Relaxed crystal structures

CuHf2CS2 (P3m1), relaxed in r2SCAN:
{"group": "P3m1", "cell": {"a": 3.437, "c": 9.209}, "sites": [["C", "1a", 0, 0, 0], ["Hf", "1b", "1/3", "2/3", 0.1326], ["Hf", "1c", "2/3", "1/3", 0.8628], ["S", "1c", "2/3", "1/3", 0.3183], ["S", "1b", "1/3", "2/3", 0.6889], ["Cu", "1b", "1/3", "2/3", 0.4512]]}

Hf4C2S3 (R3m), relaxed in r2SCAN:
{"group": "R3m", "cell": {"a": 3.412, "c": 44.851}, "sites": [["S", "3a", 0, 0, 0], ["Hf", "3a", 0, 0, 0.3735], ["Hf", "3a", 0, 0, 0.2932], ["C", "3a", 0, 0, 0.7325], ["C", "3a", 0, 0, 0.6008], ["Hf", "3a", 0, 0, 0.0963], ["Hf", "3a", 0, 0, 0.9036], ["S", "3a", 0, 0, 0.464], ["S", "3a", 0, 0, 0.2027]]}

Hf2CSb2 (P-3m1), relaxed in r2SCAN:
{"group": "P-3m1", "cell": {"a": 3.334, "c": 11.116}, "sites": [["C", "1a", 0, 0, 0], ["Hf", "2d", "1/3", "2/3", 0.111], ["Sb", "2d", "2/3", "1/3", 0.3248]]}

Hf2CAs2 (P-3m1), relaxed in r2SCAN:
{"group": "P-3m1", "cell": {"a": 3.25, "c": 10.385}, "sites": [["C", "1a", 0, 0, 0], ["Hf", "2d", "1/3", "2/3", 0.1228], ["As", "2d", "2/3", "1/3", 0.3276]]}

Hf5C4S2 (P-3m1), relaxed in r2SCAN:
{"group": "P-3m1", "cell": {"a": 3.341, "c": 17.097}, "sites": [["Hf", "1a", 0, 0, 0], ["C", "2d", "1/3", "2/3", 0.0779], ["Hf", "2d", "2/3", "1/3", 0.1548], ["C", "2c", 0, 0, 0.2341], ["Hf", "2d", "1/3", "2/3", 0.3104], ["S", "2d", "2/3", "1/3", 0.4031]]}

CuHf8C4S8 (P3m1), relaxed in r2SCAN:
{"group": "P3m1", "cell": {"a": 6.872, "c": 9.118}, "sites": [["C", "1a", 0, 0, 0], ["C", "3d", 0.5005, 0.4995, -0.0015], ["Hf", "1c", "2/3", "1/3", 0.1353], ["Hf", "3d", 0.1682, 0.8318, 0.1418], ["Hf", "1b", "1/3", "2/3", 0.8535], ["Hf", "3d", 0.8355, 0.1645, 0.8553], ["S", "1b", "1/3", "2/3", 0.3119], ["S", "3d", 0.8344, 0.1656, 0.3141], ["S", "1c", "2/3", "1/3", 0.6847], ["S", "3d", 0.1664, 0.8336, 0.6856], ["Cu", "1c", "2/3", "1/3", 0.4439]]}

AgHf8C4S8 (P-3m1), relaxed in r2SCAN:
{"group": "P-3m1", "cell": {"a": 6.88, "c": 9.472}, "sites": [["C", "1a", 0, 0, 0], ["C", "3e", 0.5, 0, 0], ["Hf", "2d", "2/3", "1/3", 0.1389], ["Hf", "6i", 0.1675, 0.8325, 0.1371], ["S", "2d", "1/3", "2/3", 0.3008], ["S", "6i", 0.8332, 0.1668, 0.302], ["Ag", "1b", 0, 0, 0.5]]}

NiHf8C4S8 (P3m1), relaxed in PBEsol:
{"group": "P3m1", "cell": {"a": 6.766, "c": 8.949}, "sites": [["C", "1a", 0, 0, 0], ["C", "3d", 0.5001, 0.4999, -0.0014], ["Hf", "1c", "2/3", "1/3", 0.1357], ["Hf", "3d", 0.168, 0.832, 0.1431], ["Hf", "1b", "1/3", "2/3", 0.8519], ["Hf", "3d", 0.8353, 0.1647, 0.8534], ["S", "1b", "1/3", "2/3", 0.3189], ["S", "3d", 0.834, 0.166, 0.3242], ["S", "1c", "2/3", "1/3", 0.6765], ["S", "3d", 0.1664, 0.8336, 0.6778], ["Ni", "1c", "2/3", "1/3", 0.4353]]}

Hf32CuC28S8 (P3m1), relaxed in r2SCAN:
{"group": "P3m1", "cell": {"a": 6.641, "c": 25.223}, "sites": [["C", "1a", 0, 0, 0], ["C", "3d", 0.5, 0.5, 0], ["Hf", "1c", "2/3", "1/3", 0.0525], ["Hf", "3d", 0.1667, 0.8333, 0.0525], ["Hf", "1b", "1/3", "2/3", 0.9475], ["Hf", "3d", 0.8334, 0.1666, 0.9475], ["C", "1b", "1/3", "2/3", 0.1057], ["C", "3d", 0.8333, 0.1667, 0.1056], ["C", "1c", "2/3", "1/3", 0.8943], ["C", "3d", 0.1667, 0.8333, 0.8944], ["Hf", "1a", 0, 0, 0.1575], ["Hf", "3d", 0.5, 0.5, 0.1575], ["Hf", "1a", 0, 0, 0.8424], ["Hf", "3d", 0.5001, 0.4999, 0.8425], ["C", "1c", "2/3", "1/3", 0.2114], ["C", "3d", 0.1667, 0.8333, 0.2114], ["C", "1b", "1/3", "2/3", 0.7885], ["C", "3d", 0.8334, 0.1666, 0.7887], ["Hf", "1b", "1/3", "2/3", 0.2623], ["Hf", "3d", 0.8334, 0.1666, 0.2624], ["Hf", "1c", "2/3", "1/3", 0.7371], ["Hf", "3d", 0.1669, 0.8331, 0.7374], ["C", "1a", 0, 0, 0.3181], ["C", "3d", 0.5003, 0.4997, 0.3175], ["C", "1a", 0, 0, 0.6825], ["C", "3d", 0.5003, 0.4997, 0.6825], ["Hf", "1c", "2/3", "1/3", 0.367], ["Hf", "3d", 0.1679, 0.8321, 0.3677], ["Hf", "1b", "1/3", "2/3", 0.6314], ["Hf", "3d", 0.8348, 0.1652, 0.632], ["S", "1b", "1/3", "2/3", 0.432], ["S", "3d", 0.836, 0.164, 0.4332], ["S", "1c", "2/3", "1/3", 0.5674], ["S", "3d", 0.1664, 0.8336, 0.5679], ["Cu", "1c", "2/3", "1/3", 0.4805]]}

Hf32CuC28S8 (P3m1), relaxed in PBEsol:
{"group": "P3m1", "cell": {"a": 6.585, "c": 25.039}, "sites": [["C", "1a", 0, 0, 0], ["C", "3d", 0.5, 0.5, 0], ["Hf", "1c", "2/3", "1/3", 0.0526], ["Hf", "3d", 0.1667, 0.8333, 0.0526], ["Hf", "1b", "1/3", "2/3", 0.9474], ["Hf", "3d", 0.8333, 0.1667, 0.9474], ["C", "1b", "1/3", "2/3", 0.1056], ["C", "3d", 0.8334, 0.1666, 0.1055], ["C", "1c", "2/3", "1/3", 0.8944], ["C", "3d", 0.1667, 0.8333, 0.8944], ["Hf", "1a", 0, 0, 0.1576], ["Hf", "3d", 0.5, 0.5, 0.1576], ["Hf", "1a", 0, 0, 0.8423], ["Hf", "3d", 0.5001, 0.4999, 0.8423], ["C", "1c", "2/3", "1/3", 0.2113], ["C", "3d", 0.1667, 0.8333, 0.2113], ["C", "1b", "1/3", "2/3", 0.7886], ["C", "3d", 0.8334, 0.1666, 0.7887], ["Hf", "1b", "1/3", "2/3", 0.2624], ["Hf", "3d", 0.8334, 0.1666, 0.2626], ["Hf", "1c", "2/3", "1/3", 0.737], ["Hf", "3d", 0.1668, 0.8332, 0.7373], ["C", "1a", 0, 0, 0.318], ["C", "3d", 0.5004, 0.4996, 0.3175], ["C", "1a", 0, 0, 0.6826], ["C", "3d", 0.5002, 0.4998, 0.6824], ["Hf", "1c", "2/3", "1/3", 0.3673], ["Hf", "3d", 0.1679, 0.8321, 0.3677], ["Hf", "1b", "1/3", "2/3", 0.6314], ["Hf", "3d", 0.8348, 0.1652, 0.6321], ["S", "1b", "1/3", "2/3", 0.4329], ["S", "3d", 0.8371, 0.1629, 0.4342], ["S", "1c", "2/3", "1/3", 0.5667], ["S", "3d", 0.1663, 0.8337, 0.5668], ["Cu", "1c", "2/3", "1/3", 0.48]]}

Hf32CuC28S8 (P-3m1), relaxed in r2SCAN:
{"group": "P-3m1", "cell": {"a": 6.639, "c": 24.999}, "sites": [["C", "1a", 0, 0, 0], ["C", "3e", 0.5, 0, 0], ["Hf", "2d", "2/3", "1/3", 0.053], ["Hf", "6i", 0.1667, 0.8333, 0.053], ["C", "2d", "1/3", "2/3", 0.1066], ["C", "6i", 0.8334, 0.1666, 0.1066], ["Hf", "2c", 0, 0, 0.1589], ["Hf", "6i", 0.5001, 0.4999, 0.159], ["C", "2d", "2/3", "1/3", 0.2133], ["C", "6i", 0.1668, 0.8332, 0.2134], ["Hf", "2d", "1/3", "2/3", 0.2647], ["Hf", "6i", 0.8334, 0.1666, 0.265], ["C", "2c", 0, 0, 0.3202], ["C", "6i", 0.5007, 0.4993, 0.3206], ["Hf", "2d", "2/3", "1/3", 0.3714], ["Hf", "6i", 0.1674, 0.8326, 0.371], ["S", "2d", "1/3", "2/3", 0.4356], ["S", "6i", 0.8338, 0.1662, 0.4368], ["Cu", "1b", 0, 0, 0.5]]}

Hf32CuC28S8 (R3m), relaxed in PBEsol:
{"group": "R3m", "cell": {"a": 6.588, "c": 74.404}, "sites": [["C", "3a", 0, 0, 0], ["C", "9b", 0.5, 0.5, 0], ["Hf", "3a", 0, 0, 0.351], ["Hf", "9b", 0.8333, 0.1667, 0.0177], ["Hf", "3a", 0, 0, 0.649], ["Hf", "9b", 0.1667, 0.8333, 0.9823], ["C", "3a", 0, 0, 0.7022], ["C", "9b", 0.1667, 0.8333, 0.0355], ["C", "3a", 0, 0, 0.2978], ["C", "9b", 0.8333, 0.1667, 0.9645], ["Hf", "3a", 0, 0, 0.053], ["Hf", "9b", 0.5, 0.5, 0.053], ["Hf", "3a", 0, 0, 0.947], ["Hf", "9b", 0.4999, 0.5001, 0.947], ["C", "3a", 0, 0, 0.4045], ["C", "9b", 0.8335, 0.1665, 0.0711], ["C", "3a", 0, 0, 0.5955], ["C", "9b", 0.1666, 0.8334, 0.9289], ["Hf", "3a", 0, 0, 0.7551], ["Hf", "9b", 0.1663, 0.8337, 0.0883], ["Hf", "3a", 0, 0, 0.2449], ["Hf", "9b", 0.8332, 0.1668, 0.9116], ["C", "3a", 0, 0, 0.1072], ["C", "9b", 0.5006, 0.4994, 0.1068], ["C", "3a", 0, 0, 0.8932], ["C", "9b", 0.4998, 0.5002, 0.8931], ["Hf", "3a", 0, 0, 0.4563], ["Hf", "9b", 0.8331, 0.1669, 0.124], ["Hf", "3a", 0, 0, 0.5427], ["Hf", "9b", 0.1653, 0.8347, 0.8762], ["S", "3a", 0, 0, 0.8125], ["S", "9b", 0.1753, 0.8247, 0.146], ["S", "3a", 0, 0, 0.1877], ["S", "9b", 0.8337, 0.1663, 0.8542], ["Cu", "3a", 0, 0, 0.1582]]}
